Relaxed structures: Fm-3m CaF2(110) on Fd-3m Ag2MoO4(110)

3 cells of CaF2(110) on 1 of Ag2MoO4(110), with [1-1-2] along [1-10]; the film is strained by −1.7% and −1.7% in the plane and +1.6% along its normal. The learned potential PET-MAD placed the film on the substrate, for up to three pairs of terminations. DFT then relaxed up to 6 Å on each side of the interface, with the rest of the substrate held and the rest of the film rigid, and the same atoms of each slab alone.

The interface (24 Ag, 30 Ca, 60 F, 12 Mo and 48 O atoms), relaxed in r2SCAN+rVV10:
174
Lattice="6.5335 0 0 0 9.2398 0 0 0 51.84" pbc="T T F"
O 3.537 0.597 6.625
O 6.444 1.494 6.66
Ag 0.499 8.697 6.952
O 2.169 7.411 7.337
O 5.073 7.754 7.848
Mo 3.467 8.62 7.805
Ag 1.746 5.443 8.061
Ag 4.962 5.599 8.141
Mo 6.421 2.376 8.163
O 4.995 3.45 8.194
O 1.385 3.336 8.297
O 3.138 0.175 9.35
O 6.346 1.226 9.541
Ag 3.24 3.157 9.754
Ag 0.044 8.08 9.812
O 3.298 6.015 9.945
O 0.1 5.686 9.978
Ag 1.703 1.15 11.232
Ag 4.725 1.185 11.305
O 5.084 3.622 11.309
O 1.455 3.544 11.385
Mo 0.025 4.615 11.383
Mo 3.267 6.988 11.408
O 1.788 7.989 11.449
O 4.724 8.011 11.458
O 0 5.648 12.821
O 3.267 5.902 12.821
Ag 3.267 3.465 13.001
Ag 0 8.085 13.001
O 3.267 1.028 13.18
O 0 1.282 13.18
Mo 3.267 0 14.634
Mo 0 2.31 14.634
O 1.454 3.338 14.634
O 5.079 3.338 14.634
Ag 1.633 5.775 14.634
Ag 4.9 5.775 14.634
O 1.813 8.212 14.634
O 4.721 8.212 14.634
O 3.267 1.028 16.088
O 0 1.282 16.088
Ag 3.267 3.465 16.267
Ag 0 8.085 16.267
O 0 5.648 16.447
O 3.267 5.902 16.447
Ag 1.633 1.155 17.901
Ag 4.9 1.155 17.901
O 1.454 3.592 17.901
O 5.079 3.592 17.901
Mo 0 4.62 17.901
Mo 3.267 6.93 17.901
O 1.813 7.958 17.901
O 4.721 7.958 17.901
O 0 5.648 19.355
O 3.267 5.902 19.355
Ag 3.267 3.465 19.534
Ag 0 8.085 19.534
O 3.267 1.028 19.713
O 0 1.282 19.713
O 1.391 3.392 21.022
O 4.674 8.078 20.964
Mo 6.507 2.332 21.144
O 4.941 3.21 21.108
O 1.743 8.268 21.081
Mo 3.292 9.171 21.11
Ag 1.61 5.687 21.236
Ag 4.968 5.731 21.319
O 3.466 0.853 22.616
O 0.136 1.319 22.589
Ag 0.305 7.9 22.646
Ag 3.425 3.377 22.784
O 3.004 6.606 22.834
O 6.191 4.532 23.016
O 5.32 7.857 24.134
O 1.804 3.08 24.313
Ag 1.735 0.713 24.353
Mo 3.745 7.018 24.386
Ag 5.213 0.827 24.565
Mo 0.243 3.958 24.571
O 4.042 5.503 25.172
O 5.562 2.851 25.343
O 2.711 8.166 25.31
O 0.635 5.377 25.488
Ag 3.012 3.954 26.398
F 3.03 1.791 27.428
F 5.095 0.195 27.542
F 0.89 3.332 27.569
Ca 5.263 2.452 27.718
F 5.14 4.72 27.746
F 2.89 6.297 27.685
F 0.784 7.914 27.701
Ca 2.932 8.626 27.679
Ca 0.687 5.679 27.793
F 1.91 0.231 29.549
Ca 1.893 2.507 29.544
Ca 6.208 8.671 29.523
F 6.258 1.735 29.583
F 4.051 3.201 29.575
F 1.822 4.805 29.624
Ca 4.01 5.565 29.568
F 4.019 7.9 29.565
F 6.174 6.369 29.661
F 5.135 0.184 31.504
F 2.936 1.739 31.525
Ca 5.128 2.492 31.54
F 0.78 3.254 31.519
F 5.1 4.796 31.524
F 2.952 6.346 31.524
F 0.767 7.917 31.503
Ca 2.948 8.663 31.521
Ca 0.759 5.58 31.55
F 1.868 0.181 33.462
F 6.201 1.737 33.463
Ca 1.856 2.498 33.464
F 4.046 3.26 33.462
F 1.845 4.817 33.463
Ca 4.034 5.578 33.464
F 6.224 6.34 33.462
F 4.023 7.897 33.463
Ca 6.212 8.658 33.464
F 5.135 0.181 35.413
F 2.934 1.737 35.413
Ca 5.123 2.498 35.414
F 0.779 3.26 35.413
F 5.112 4.817 35.413
Ca 0.767 5.578 35.414
F 2.957 6.34 35.413
F 0.756 7.897 35.413
Ca 2.945 8.658 35.414
F 1.868 0.181 37.363
F 6.201 1.737 37.363
Ca 1.856 2.498 37.364
F 4.046 3.26 37.363
F 1.845 4.817 37.363
Ca 4.034 5.578 37.364
F 6.224 6.34 37.363
F 4.023 7.897 37.363
Ca 6.212 8.658 37.364
F 5.135 0.181 39.313
F 2.934 1.737 39.313
Ca 5.123 2.498 39.314
F 0.779 3.26 39.313
F 5.112 4.817 39.313
Ca 0.767 5.578 39.314
F 2.957 6.34 39.313
F 0.756 7.897 39.313
Ca 2.945 8.658 39.314
Ca 1.858 2.498 41.243
Ca 4.036 5.578 41.243
Ca 6.214 8.658 41.243
F 1.873 0.178 41.273
F 6.202 1.737 41.272
F 4.051 3.258 41.273
F 1.847 4.817 41.272
F 6.229 6.337 41.273
F 4.025 7.897 41.272
F 5.133 0.183 43.192
F 2.942 1.733 43.189
F 0.777 3.263 43.192
F 5.12 4.813 43.189
F 2.955 6.343 43.192
F 0.764 7.893 43.189
Ca 5.126 2.497 43.288
Ca 0.77 5.577 43.288
Ca 2.948 8.657 43.288
Ca 1.862 2.497 45.001
Ca 4.04 5.577 45.001
Ca 6.218 8.657 45.001
F 1.828 0.213 45.183
F 6.258 1.7 45.183
F 4.006 3.292 45.183
F 1.903 4.78 45.183
F 6.184 6.373 45.183
F 4.08 7.86 45.183

The strained slab of Fm-3m CaF2(110) alone (30 Ca and 60 F atoms), relaxed in r2SCAN+rVV10:
90
Lattice="6.5335 0 0 0 9.2398 0 0 0 30.72" pbc="T T F"
F 5.063 0.172 6.589
F 2.955 1.663 6.589
F 0.707 3.253 6.589
F 5.133 4.743 6.59
F 2.886 6.332 6.588
F 0.777 7.824 6.589
Ca 5.097 2.458 6.754
Ca 0.742 5.538 6.754
Ca 2.92 8.618 6.754
Ca 1.83 2.458 8.476
Ca 4.008 5.538 8.476
Ca 6.185 8.618 8.476
F 1.836 0.144 8.569
F 6.179 1.693 8.57
F 4.014 3.224 8.569
F 1.824 4.773 8.57
F 6.192 6.304 8.569
F 4.002 7.853 8.57
F 5.107 0.141 10.485
F 2.905 1.698 10.485
Ca 5.095 2.459 10.515
F 0.751 3.221 10.484
F 5.083 4.777 10.485
Ca 0.739 5.539 10.515
F 2.929 6.301 10.485
F 0.727 7.857 10.485
Ca 2.917 8.619 10.515
F 1.838 0.141 12.436
F 6.171 1.698 12.436
Ca 1.826 2.459 12.437
F 4.016 3.221 12.436
F 1.815 4.778 12.436
Ca 4.004 5.539 12.437
F 6.194 6.301 12.436
F 3.993 7.858 12.436
Ca 6.182 8.619 12.437
F 5.105 0.141 14.386
F 2.904 1.698 14.386
Ca 5.093 2.459 14.387
F 0.749 3.221 14.386
F 5.082 4.778 14.386
Ca 0.737 5.539 14.387
F 2.927 6.301 14.386
F 0.726 7.858 14.386
Ca 2.915 8.619 14.387
F 1.838 0.141 16.336
F 6.171 1.698 16.337
Ca 1.826 2.459 16.337
F 4.016 3.221 16.336
F 1.815 4.778 16.337
Ca 4.004 5.539 16.337
F 6.194 6.301 16.336
F 3.993 7.858 16.337
Ca 6.182 8.619 16.337
F 5.105 0.141 18.286
F 2.904 1.698 18.287
Ca 5.093 2.459 18.287
F 0.749 3.221 18.286
F 5.082 4.778 18.287
Ca 0.737 5.539 18.287
F 2.927 6.301 18.286
F 0.726 7.858 18.287
Ca 2.915 8.619 18.287
F 1.844 0.139 20.246
F 6.173 1.698 20.246
Ca 1.828 2.459 20.216
F 4.022 3.219 20.246
F 1.817 4.778 20.246
Ca 4.006 5.538 20.216
F 6.199 6.298 20.246
F 3.995 7.858 20.246
Ca 6.184 8.618 20.216
F 5.103 0.144 22.166
F 2.913 1.694 22.163
F 0.747 3.224 22.166
F 5.09 4.774 22.163
F 2.925 6.304 22.166
F 0.735 7.854 22.163
Ca 5.096 2.458 22.262
Ca 0.74 5.538 22.262
Ca 2.918 8.618 22.262
Ca 1.833 2.458 23.975
Ca 4.011 5.538 23.975
Ca 6.188 8.618 23.975
F 1.798 0.173 24.157
F 6.228 1.661 24.157
F 3.976 3.253 24.157
F 1.873 4.741 24.157
F 6.154 6.333 24.157
F 4.051 7.821 24.157
